Relaxed structures from a DFT study of the aqueous cleavage of the Si-O bond of Si(OH)3-OSi(OH)3 (a cluster model of SiO2) by F⁻; no further explicit waters

They can include metastable forms and fragments. Learned potentials proposed many of the starting structures.

The reactants' complex (1 F, 6 H, 7 O and 2 Si atoms, charge -1, singlet), relaxed in B3LYP-D4 in a continuum of water:
16
pbc="F F F"
O -1.944 -1.024 1.674
Si -1.033 0.259 1.212
O -0.696 1.096 2.583
O -1.753 1.248 0.154
O 0.309 -0.416 0.583
Si 1.371 -0.523 -0.646
O 2.36 0.774 -0.46
O 0.624 -0.583 -2.08
O 2.314 -1.853 -0.473
F -1.495 0.704 -2.255
H -2.803 -0.851 2.087
H -0.304 1.977 2.494
H -1.687 1.038 -0.848
H 3.049 0.922 -1.125
H -0.246 -0.053 -2.198
H 1.935 -2.715 -0.704

The products' complex (1 F, 6 H, 7 O and 2 Si atoms, charge -1, singlet), relaxed in B3LYP-D4 in a continuum of water:
16
pbc="F F F"
O -0.868 -1.239 1.219
Si -1.584 0.016 0.451
O -0.727 1.411 0.723
O -3.074 0.067 1.122
O -1.66 -0.147 -1.158
Si 1.827 -0.244 -1.066
O 1.88 1.297 -0.479
O 0.685 -0.574 -2.088
O 1.75 -1.292 0.229
F 3.321 -0.41 -1.679
H 0.072 -1.395 0.972
H -0.573 1.667 1.645
H -3.706 0.73 0.81
H 1.039 1.57 -0.056
H -0.749 -0.318 -1.609
H 2.367 -1.138 0.962

An intermediate (1 F, 6 H, 7 O and 2 Si atoms, charge -1, singlet), relaxed in B3LYP-D4 in a continuum of water:
16
pbc="F F F"
O -2.193 0.321 0.358
Si -1.077 -0.554 1.198
O -0.836 0.108 2.685
O -1.681 -2.022 1.628
O 0.251 -0.679 0.304
Si 1.064 0.282 -0.916
O -0.42 0.612 -1.672
O 1.992 -1.035 -1.399
O 1.622 1.35 0.262
F 1.875 1.215 -2.147
H -1.815 0.582 -0.515
H -0.461 1.001 2.715
H -1.911 -2.636 0.916
H -0.346 1.212 -2.427
H 1.783 -1.824 -0.88
H 2.155 2.067 -0.11
